Relaxed structures: F-43m ZnS(110) on P42/mnm SnO2(110)

3 cells of ZnS(110) on 3 of SnO2(110), with [1-1-2] along [1-10]; the film is strained by +3.4% and +2.2% in the plane and −1.7% along its normal. The learned potential PET-MAD placed the film on the substrate, for up to three pairs of terminations. DFT then relaxed up to 6 Å on each side of the interface, with the rest of the substrate held and the rest of the film rigid, and the same atoms of each slab alone.

The interface (72 O, 30 S, 36 Sn and 30 Zn atoms), relaxed in r2SCAN+rVV10:
168
Lattice="0 6.7203 0 -9.6145 0 0 0 0 51.2" pbc="T T F"
O -6.411 0 6.704
O -3.206 0 6.704
O -0.001 0 6.704
O -8.012 2.111 7.877
O -4.807 2.111 7.877
O -1.602 2.111 7.877
O -8.013 4.6 7.874
O -4.808 4.6 7.874
O -1.603 4.6 7.874
Sn -8.012 6.716 7.869
Sn -4.808 6.716 7.869
Sn -1.603 6.716 7.869
Sn -6.411 3.356 8.139
Sn -3.206 3.356 8.139
Sn -0.001 3.356 8.139
O -9.613 6.716 9.317
O -6.408 6.716 9.317
O -3.203 6.716 9.317
O -6.41 3.359 10.133
O -3.205 3.359 10.133
O -0.001 3.359 10.133
O -8.012 1.313 11.41
O -4.807 1.313 11.41
O -1.602 1.313 11.41
O -8.012 5.403 11.411
O -4.807 5.403 11.411
O -1.603 5.403 11.411
Sn -6.41 6.718 11.363
Sn -3.205 6.718 11.363
Sn 0 6.718 11.363
Sn -8.012 3.358 11.452
Sn -4.808 3.358 11.452
Sn -1.603 3.358 11.452
O -6.41 3.36 12.709
O -3.205 3.36 12.709
O 0 3.36 12.709
O -6.41 0 13.457
O -3.205 0 13.457
O 0 0 13.457
Sn -8.012 0 14.763
Sn -4.807 0 14.763
Sn -1.602 0 14.763
O -8.012 2.054 14.763
O -4.807 2.054 14.763
O -1.602 2.054 14.763
Sn -6.41 3.36 14.763
Sn -3.205 3.36 14.763
Sn 0 3.36 14.763
O -8.012 4.666 14.763
O -4.807 4.666 14.763
O -1.602 4.666 14.763
O -6.41 0 16.069
O -3.205 0 16.069
O 0 0 16.069
O -6.41 3.36 16.817
O -3.205 3.36 16.817
O 0 3.36 16.817
Sn -6.41 0 18.123
Sn -3.205 0 18.123
Sn 0 0 18.123
O -8.012 1.306 18.123
O -4.807 1.306 18.123
O -1.602 1.306 18.123
Sn -8.012 3.36 18.123
Sn -4.807 3.36 18.123
Sn -1.602 3.36 18.123
O -8.012 5.414 18.123
O -4.807 5.414 18.123
O -1.602 5.414 18.123
O -6.41 3.36 19.429
O -3.205 3.36 19.429
O 0 3.36 19.429
O -6.41 0 20.177
O -3.205 0 20.177
O 0 0 20.177
O -1.6 2.049 21.44
Sn -0.01 3.364 21.448
O -1.611 4.667 21.437
Sn -8 0 21.512
Sn -4.819 0.002 21.516
O -8.004 2.062 21.52
O -4.81 2.058 21.483
Sn -6.399 3.366 21.488
Sn -3.196 3.352 21.471
O -8.005 4.661 21.495
O -4.798 4.664 21.5
Sn -1.607 6.717 21.452
O -3.187 0.022 22.776
O -0.026 6.702 22.766
O -6.411 6.708 22.851
O -3.141 3.331 23.515
O -0.067 3.38 23.466
O -6.368 3.385 23.574
Sn -8.061 3.31 24.692
Sn -3.221 0.071 24.82
O -8.099 1.271 24.787
O -4.757 1.398 24.766
Sn -4.702 3.403 24.841
O -8.079 5.349 24.821
O -4.732 5.418 24.822
O -1.644 5.423 24.845
Sn -0.02 6.655 24.8
O -1.582 1.273 24.926
Sn -1.589 3.341 24.856
Sn -6.435 6.704 24.998
O -9.57 3.137 26.031
O -6.452 3.417 26.186
O -3.123 3.535 26.209
S -3.563 0.348 27.49
Zn -5.945 0.45 27.521
Zn -2.653 4.913 27.599
S -0.355 5.587 27.605
S -6.758 2.813 27.715
Zn -9.159 3.425 27.865
Zn -2.709 1.674 29.264
S -0.351 1.96 29.446
S -3.519 3.893 29.484
Zn -5.834 4.117 29.47
S -6.748 6.274 29.487
Zn -9.112 6.49 29.488
S -3.5 0.648 31.254
Zn -5.854 0.716 31.301
S -6.743 2.913 31.275
Zn -9.123 3.021 31.333
Zn -2.688 5.159 31.273
S -0.325 5.223 31.294
Zn -2.695 1.83 33.15
S -0.32 1.804 33.15
S -3.525 4.044 33.15
Zn -5.9 4.07 33.15
Zn -9.105 6.31 33.15
S -6.729 6.284 33.15
Zn -5.9 0.71 35.016
S -3.525 0.684 35.016
Zn -9.105 2.95 35.016
S -6.729 2.924 35.016
Zn -2.695 5.19 35.016
S -0.32 5.164 35.016
Zn -2.695 1.83 36.882
S -0.32 1.804 36.882
S -3.525 4.044 36.882
Zn -5.9 4.07 36.882
Zn -9.105 6.31 36.882
S -6.729 6.284 36.882
Zn -5.9 0.71 38.747
S -3.525 0.684 38.747
Zn -9.105 2.95 38.747
S -6.729 2.924 38.747
Zn -2.695 5.19 38.747
S -0.32 5.164 38.747
Zn -2.687 1.838 40.587
S -0.309 1.818 40.627
Zn -5.892 4.078 40.587
S -3.513 4.058 40.627
Zn -9.097 6.318 40.587
S -6.718 6.298 40.627
Zn -5.897 0.719 42.546
S -3.523 0.689 42.474
S -6.727 2.929 42.474
Zn -9.102 2.959 42.546
Zn -2.692 5.199 42.546
S -0.318 5.17 42.474
Zn -2.466 2.147 43.892
Zn -5.671 4.387 43.892
Zn -8.875 6.627 43.892
S -0.278 1.863 44.425
S -3.483 4.103 44.425
S -6.688 6.343 44.425

The strained slab of F-43m ZnS(110) alone (30 S and 30 Zn atoms), relaxed in r2SCAN+rVV10:
60
Lattice="0 6.7203 0 -9.6145 0 0 0 0 30.24" pbc="T T F"
S -3.452 0.795 6.644
S -6.657 3.035 6.645
S -0.246 5.275 6.644
Zn -5.639 1.079 7.178
Zn -8.845 3.319 7.178
Zn -2.435 5.559 7.178
Zn -2.661 1.891 8.521
Zn -5.865 4.13 8.521
Zn -9.07 6.37 8.521
S -0.286 1.86 8.596
S -3.491 4.101 8.596
S -6.696 6.341 8.596
S -3.481 0.75 10.443
S -6.687 2.99 10.443
S -0.276 5.231 10.443
Zn -5.859 0.771 10.48
Zn -9.065 3.01 10.479
Zn -2.655 5.25 10.48
Zn -2.664 1.881 12.321
S -0.289 1.855 12.321
Zn -5.868 4.121 12.321
S -3.493 4.096 12.321
S -6.698 6.336 12.321
Zn -9.073 6.361 12.321
S -3.493 0.735 14.187
Zn -5.868 0.761 14.187
Zn -9.073 3.001 14.187
S -6.698 2.975 14.187
Zn -2.664 5.242 14.187
S -0.289 5.216 14.187
Zn -2.664 1.881 16.052
S -0.289 1.855 16.053
Zn -5.868 4.121 16.052
S -3.493 4.096 16.053
S -6.698 6.336 16.053
Zn -9.073 6.361 16.052
S -3.493 0.735 17.918
Zn -5.868 0.761 17.918
Zn -9.073 3.001 17.918
S -6.698 2.975 17.918
Zn -2.664 5.242 17.918
S -0.289 5.216 17.918
Zn -2.656 1.89 19.758
S -0.277 1.87 19.798
Zn -5.86 4.13 19.758
S -3.482 4.11 19.798
Zn -9.065 6.37 19.758
S -6.687 6.35 19.798
S -3.491 0.741 21.645
S -6.696 2.981 21.645
S -0.286 5.221 21.645
Zn -5.866 0.77 21.717
Zn -9.071 3.01 21.717
Zn -2.661 5.25 21.717
Zn -2.434 2.199 23.063
Zn -5.639 4.439 23.063
Zn -8.844 6.679 23.063
S -0.247 1.914 23.596
S -3.451 4.154 23.596
S -6.656 6.395 23.596
